Relaxed structures from a DFT study of SiH3OC(CH3)(CHC(CH3)(O)) adsorbed on Ir(211)

They can include metastable forms and reference structures, such as a clean host or a free molecule. Learned potentials proposed many of the starting structures, and made any amorphous part.

A slab (C5H10Ir72O2Si), relaxed in rev-vdW-DF2 with the first 36 atoms held:
90
Lattice="10.5678 0 0 -2.1136 10.3543 0 0 0 25" pbc="T T F"
Ir 9.511 0.863 6
Ir 7.397 2.589 6
Ir 5.284 4.314 6
Ir 3.17 6.04 6
Ir 1.057 7.766 6
Ir -1.057 9.492 6
Ir 3.523 0 6.788
Ir 1.409 1.726 6.788
Ir -0.705 3.451 6.788
Ir 7.75 5.177 6.788
Ir 5.636 6.903 6.788
Ir 3.523 8.629 6.788
Ir 5.988 0.863 7.575
Ir 3.875 2.589 7.575
Ir 1.761 4.314 7.575
Ir -0.352 6.04 7.575
Ir 8.102 7.766 7.575
Ir 5.988 9.492 7.575
Ir 0 0 8.363
Ir 8.454 1.726 8.363
Ir 6.341 3.451 8.363
Ir 4.227 5.177 8.363
Ir 2.114 6.903 8.363
Ir 0 8.629 8.363
Ir 2.466 0.863 9.151
Ir 0.352 2.589 9.151
Ir 8.806 4.314 9.151
Ir 6.693 6.04 9.151
Ir 4.579 7.766 9.151
Ir 2.466 9.492 9.151
Ir 7.045 0 9.938
Ir 4.932 1.726 9.938
Ir 2.818 3.451 9.938
Ir 0.705 5.177 9.938
Ir -1.409 6.903 9.938
Ir 7.045 8.629 9.938
Ir 9.499 0.84 10.716
Ir 7.379 2.564 10.719
Ir 5.267 4.293 10.711
Ir 3.155 6.022 10.714
Ir 1.043 7.749 10.717
Ir -1.069 9.473 10.715
Ir 5.618 6.882 11.449
Ir 1.395 1.701 11.454
Ir 9.845 3.423 11.453
Ir 7.728 5.147 11.454
Ir 3.504 8.609 11.461
Ir 1.398 10.335 11.456
Ir -0.344 6.048 12.25
Ir 5.994 0.866 12.314
Ir 3.899 2.58 12.274
Ir 1.778 4.313 12.26
Ir 8.103 7.783 12.256
Ir 5.972 9.519 12.286
Ir 8.453 1.734 13.126
Ir 6.342 3.455 13.134
Ir 4.239 5.174 13.126
Ir 0.007 0.007 13.15
Ir 2.116 6.902 13.154
Ir 0.008 8.632 13.156
Ir 2.448 0.843 13.773
Ir 0.329 2.577 13.77
Ir 8.802 4.307 13.772
Ir 6.691 6.019 13.77
Ir 4.574 7.718 13.763
Ir 2.45 9.461 13.774
Ir 2.729 3.404 14.489
Ir 0.641 5.102 14.496
Ir 9.105 6.832 14.497
Ir 7.021 8.525 14.488
Ir 4.84 1.719 14.628
Ir 4.936 10.286 14.566
H 3.907 5.531 16.345
H 7.785 2.804 16.38
C 6.809 0.877 16.57
O 4.986 9.932 16.596
C 5.367 1.165 16.659
H 8.869 1.415 16.713
C 4.725 2.444 16.752
H 4.771 0.291 16.94
C 7.889 1.86 16.929
O 5.512 3.55 16.939
H 6.283 5.929 16.91
H 2.733 3.332 16.96
H 2.798 1.568 17.203
Si 5.058 5.147 17.213
C 3.347 2.502 17.371
H 7.822 2.087 18.008
H 3.444 2.676 18.459
H 4.673 5.279 18.652

A slab (C5H10Ir72O2Si), relaxed in rev-vdW-DF2 with the first 36 atoms held:
90
Lattice="10.5678 0 0 -2.1136 10.3543 0 0 0 25" pbc="T T F"
Ir 9.511 0.863 6
Ir 7.397 2.589 6
Ir 5.284 4.314 6
Ir 3.17 6.04 6
Ir 1.057 7.766 6
Ir -1.057 9.492 6
Ir 3.523 0 6.788
Ir 1.409 1.726 6.788
Ir -0.705 3.451 6.788
Ir 7.75 5.177 6.788
Ir 5.636 6.903 6.788
Ir 3.523 8.629 6.788
Ir 5.988 0.863 7.575
Ir 3.875 2.589 7.575
Ir 1.761 4.314 7.575
Ir -0.352 6.04 7.575
Ir 8.102 7.766 7.575
Ir 5.988 9.492 7.575
Ir 0 0 8.363
Ir 8.454 1.726 8.363
Ir 6.341 3.451 8.363
Ir 4.227 5.177 8.363
Ir 2.114 6.903 8.363
Ir 0 8.629 8.363
Ir 2.466 0.863 9.151
Ir 0.352 2.589 9.151
Ir 8.806 4.314 9.151
Ir 6.693 6.04 9.151
Ir 4.579 7.766 9.151
Ir 2.466 9.492 9.151
Ir 7.045 0 9.938
Ir 4.932 1.726 9.938
Ir 2.818 3.451 9.938
Ir 0.705 5.177 9.938
Ir -1.409 6.903 9.938
Ir 7.045 8.629 9.938
Ir 9.495 0.844 10.716
Ir 7.38 2.57 10.717
Ir 5.268 4.291 10.717
Ir 3.159 6.021 10.712
Ir 1.041 7.748 10.713
Ir -1.077 9.472 10.717
Ir 1.387 1.703 11.454
Ir 9.847 3.432 11.451
Ir 7.73 5.155 11.46
Ir 5.624 6.878 11.457
Ir 3.508 8.608 11.45
Ir 1.39 10.337 11.454
Ir 5.989 0.881 12.254
Ir 3.851 2.619 12.302
Ir 1.759 4.325 12.26
Ir -0.362 6.048 12.285
Ir 8.138 7.747 12.31
Ir 6.006 9.492 12.257
Ir 4.229 5.185 13.136
Ir 2.124 6.915 13.105
Ir 0.012 8.643 13.122
Ir 8.456 1.728 13.151
Ir 6.341 3.456 13.157
Ir -2.109 10.343 13.15
Ir 2.461 0.846 13.776
Ir 0.332 2.541 13.761
Ir 8.783 4.284 13.76
Ir 6.663 6.027 13.78
Ir 4.562 7.759 13.775
Ir 2.465 9.477 13.77
Ir 4.888 1.637 14.509
Ir 2.793 3.376 14.541
Ir 0.695 5.115 14.521
Ir 6.953 8.576 14.503
Ir 4.876 10.287 14.502
Ir 9.147 6.878 14.579
C 0.925 6.084 16.402
H 1.885 6.613 16.439
H 0.888 8.825 16.431
C -0.256 6.986 16.502
C 0.924 4.64 16.557
O 9.087 6.503 16.62
O 2.241 4.016 16.663
H 4.137 5.836 16.837
H -0.855 9.035 16.785
H -0.076 2.785 16.936
C 0.021 8.397 16.957
H 9.472 4.247 17.137
C -0.095 3.826 17.293
Si 3.554 4.661 17.539
H 4.515 3.535 17.634
H 0.246 8.381 18.039
H 0.132 3.832 18.374
H 3.009 5.061 18.869

A slab (C5H10Ir72O2Si), relaxed in rev-vdW-DF2 with the first 36 atoms held:
90
Lattice="10.5678 0 0 -2.1136 10.3543 0 0 0 25" pbc="T T F"
Ir 9.511 0.863 6
Ir 7.397 2.589 6
Ir 5.284 4.314 6
Ir 3.17 6.04 6
Ir 1.057 7.766 6
Ir -1.057 9.492 6
Ir 3.523 0 6.788
Ir 1.409 1.726 6.788
Ir -0.705 3.451 6.788
Ir 7.75 5.177 6.788
Ir 5.636 6.903 6.788
Ir 3.523 8.629 6.788
Ir 5.988 0.863 7.575
Ir 3.875 2.589 7.575
Ir 1.761 4.314 7.575
Ir -0.352 6.04 7.575
Ir 8.102 7.766 7.575
Ir 5.988 9.492 7.575
Ir 0 0 8.363
Ir 8.454 1.726 8.363
Ir 6.341 3.451 8.363
Ir 4.227 5.177 8.363
Ir 2.114 6.903 8.363
Ir 0 8.629 8.363
Ir 2.466 0.863 9.151
Ir 0.352 2.589 9.151
Ir 8.806 4.314 9.151
Ir 6.693 6.04 9.151
Ir 4.579 7.766 9.151
Ir 2.466 9.492 9.151
Ir 7.045 0 9.938
Ir 4.932 1.726 9.938
Ir 2.818 3.451 9.938
Ir 0.705 5.177 9.938
Ir -1.409 6.903 9.938
Ir 7.045 8.629 9.938
Ir 9.496 0.848 10.72
Ir 7.383 2.572 10.716
Ir 5.268 4.292 10.711
Ir 3.153 6.023 10.72
Ir 1.038 7.751 10.722
Ir -1.071 9.474 10.715
Ir 1.39 10.336 11.449
Ir 1.375 1.706 11.485
Ir 9.85 3.42 11.487
Ir 7.735 5.155 11.45
Ir 5.614 6.877 11.454
Ir 3.502 8.608 11.452
Ir 5.991 0.874 12.256
Ir 3.856 2.609 12.276
Ir 1.756 4.319 12.272
Ir -0.325 6.032 12.284
Ir 8.116 7.767 12.255
Ir 5.991 9.501 12.252
Ir 8.442 1.725 13.134
Ir 6.33 3.457 13.142
Ir 4.229 5.191 13.125
Ir 2.12 6.909 13.129
Ir 8.45 10.344 13.128
Ir 0.007 8.631 13.159
Ir 2.473 0.83 13.771
Ir 0.345 2.567 13.841
Ir 8.745 4.322 13.761
Ir 6.671 6.029 13.777
Ir 4.573 7.762 13.775
Ir 2.457 9.477 13.776
Ir 4.893 1.643 14.499
Ir 2.851 3.387 14.508
Ir 9.064 6.861 14.498
Ir 6.985 8.559 14.499
Ir 4.872 10.283 14.505
Ir 0.635 5.138 14.59
O -0.03 2.256 15.947
C 1.54 5.053 16.477
O 2.534 4.004 16.598
C 0.153 4.582 16.589
H 2.873 6.739 16.605
C -0.218 3.172 16.78
H 4.956 5.043 16.818
H 1.177 7.108 16.948
H -0.501 5.266 17.143
C 1.964 6.357 17.097
H 4.531 2.657 17.33
Si 4.03 4.052 17.423
C 9.626 2.808 18.042
H 8.618 3.256 17.995
H 9.525 1.72 18.125
H 2.151 6.249 18.181
H 3.72 4.412 18.84
H -0.44 3.227 18.926

A slab (C5H10Ir72O2Si), relaxed in rev-vdW-DF2 with the first 36 atoms held:
90
Lattice="10.5678 0 0 -2.1136 10.3543 0 0 0 25" pbc="T T F"
Ir 9.511 0.863 6
Ir 7.397 2.589 6
Ir 5.284 4.314 6
Ir 3.17 6.04 6
Ir 1.057 7.766 6
Ir -1.057 9.492 6
Ir 3.523 0 6.788
Ir 1.409 1.726 6.788
Ir -0.705 3.451 6.788
Ir 7.75 5.177 6.788
Ir 5.636 6.903 6.788
Ir 3.523 8.629 6.788
Ir 5.988 0.863 7.575
Ir 3.875 2.589 7.575
Ir 1.761 4.314 7.575
Ir -0.352 6.04 7.575
Ir 8.102 7.766 7.575
Ir 5.988 9.492 7.575
Ir 0 0 8.363
Ir 8.454 1.726 8.363
Ir 6.341 3.451 8.363
Ir 4.227 5.177 8.363
Ir 2.114 6.903 8.363
Ir 0 8.629 8.363
Ir 2.466 0.863 9.151
Ir 0.352 2.589 9.151
Ir 8.806 4.314 9.151
Ir 6.693 6.04 9.151
Ir 4.579 7.766 9.151
Ir 2.466 9.492 9.151
Ir 7.045 0 9.938
Ir 4.932 1.726 9.938
Ir 2.818 3.451 9.938
Ir 0.705 5.177 9.938
Ir -1.409 6.903 9.938
Ir 7.045 8.629 9.938
Ir 9.495 0.838 10.713
Ir 7.382 2.569 10.718
Ir 5.268 4.295 10.719
Ir 3.16 6.022 10.708
Ir 1.042 7.75 10.71
Ir -1.081 9.468 10.72
Ir 9.851 3.43 11.447
Ir 1.396 1.698 11.459
Ir 7.733 5.154 11.456
Ir 5.627 6.888 11.458
Ir 3.506 8.618 11.456
Ir 1.386 10.334 11.468
Ir 5.985 0.884 12.264
Ir 3.877 2.603 12.316
Ir 1.78 4.301 12.266
Ir -0.346 6.047 12.256
Ir 8.143 7.751 12.309
Ir 5.989 9.51 12.263
Ir 8.452 1.74 13.138
Ir 6.336 3.46 13.134
Ir 4.253 5.196 13.109
Ir 2.125 6.925 13.099
Ir -0.005 8.621 13.14
Ir 8.449 10.351 13.149
Ir 2.428 0.829 13.779
Ir 0.323 2.549 13.752
Ir 8.769 4.287 13.754
Ir 6.709 6.053 13.787
Ir 4.561 7.756 13.769
Ir 2.461 9.477 13.776
Ir 0.657 5.123 14.477
Ir 6.961 8.586 14.511
Ir 4.894 10.276 14.527
Ir 4.851 1.66 14.63
Ir 2.765 3.475 14.567
Ir 9.118 6.823 14.629
H 6.219 1.182 15.619
H 4.074 6.284 16.329
C 2.683 4.659 16.423
C 1.498 5.564 16.376
H 1.787 6.622 16.39
C 0.065 5.317 16.537
O -0.749 6.43 16.503
H 4.853 4.718 16.622
Si 3.855 2.091 16.726
O 2.5 3.321 16.778
H 9.037 3.919 16.854
C 3.966 5.322 16.851
H 0.102 3.245 17.158
H 3.046 0.983 17.312
C -0.529 4.136 17.253
H 4.77 2.628 17.781
H 3.929 5.516 17.938
H -0.633 4.389 18.323

A slab (C5H10Ir72O2Si), relaxed in rev-vdW-DF2 with the first 36 atoms held:
90
Lattice="10.5678 0 0 -2.1136 10.3543 0 0 0 25" pbc="T T F"
Ir 9.511 0.863 6
Ir 7.397 2.589 6
Ir 5.284 4.314 6
Ir 3.17 6.04 6
Ir 1.057 7.766 6
Ir -1.057 9.492 6
Ir 3.523 0 6.788
Ir 1.409 1.726 6.788
Ir -0.705 3.451 6.788
Ir 7.75 5.177 6.788
Ir 5.636 6.903 6.788
Ir 3.523 8.629 6.788
Ir 5.988 0.863 7.575
Ir 3.875 2.589 7.575
Ir 1.761 4.314 7.575
Ir -0.352 6.04 7.575
Ir 8.102 7.766 7.575
Ir 5.988 9.492 7.575
Ir 0 0 8.363
Ir 8.454 1.726 8.363
Ir 6.341 3.451 8.363
Ir 4.227 5.177 8.363
Ir 2.114 6.903 8.363
Ir 0 8.629 8.363
Ir 2.466 0.863 9.151
Ir 0.352 2.589 9.151
Ir 8.806 4.314 9.151
Ir 6.693 6.04 9.151
Ir 4.579 7.766 9.151
Ir 2.466 9.492 9.151
Ir 7.045 0 9.938
Ir 4.932 1.726 9.938
Ir 2.818 3.451 9.938
Ir 0.705 5.177 9.938
Ir -1.409 6.903 9.938
Ir 7.045 8.629 9.938
Ir 9.502 0.845 10.716
Ir 7.383 2.565 10.716
Ir 5.265 4.295 10.713
Ir 3.161 6.027 10.716
Ir 1.046 7.749 10.715
Ir -1.071 9.473 10.711
Ir 1.395 1.703 11.45
Ir 9.844 3.421 11.455
Ir 7.729 5.157 11.456
Ir 5.61 6.886 11.468
Ir 3.514 8.605 11.478
Ir 1.398 10.328 11.453
Ir 5.987 0.87 12.306
Ir 3.9 2.575 12.277
Ir 1.775 4.315 12.256
Ir -0.344 6.05 12.253
Ir 8.09 7.79 12.265
Ir 5.973 9.505 12.282
Ir 0.011 0.016 13.14
Ir 8.457 1.728 13.137
Ir 6.36 3.461 13.11
Ir 4.244 5.154 13.123
Ir 2.085 6.88 13.123
Ir -0.006 8.645 13.14
Ir 2.462 0.852 13.772
Ir 0.343 2.571 13.771
Ir 8.806 4.308 13.773
Ir 6.705 6.007 13.77
Ir 2.431 9.501 13.791
Ir 4.607 7.692 13.942
Ir 2.732 3.402 14.495
Ir 0.636 5.084 14.508
Ir 9.126 6.822 14.496
H 2.863 7.751 14.545
Ir 7.087 8.56 14.512
Ir 4.869 1.723 14.594
Ir 4.944 10.311 14.592
Si 4.587 7.206 16.261
O 5.211 2.431 16.488
H 7.256 8.751 16.543
C 6.85 0.736 16.602
C 5.429 1.132 16.674
H 7.541 1.581 16.7
H 3.343 6.53 16.744
C 5.29 9.77 16.723
H 5.758 6.451 16.813
H 9.439 0.179 16.874
O 4.505 8.707 17.092
H 2.256 9.636 17.067
C 6.747 9.624 17.075
H 3.401 0.784 17.251
C 4.387 0.326 17.399
H 6.847 9.332 18.136
H 4.628 0.327 18.477
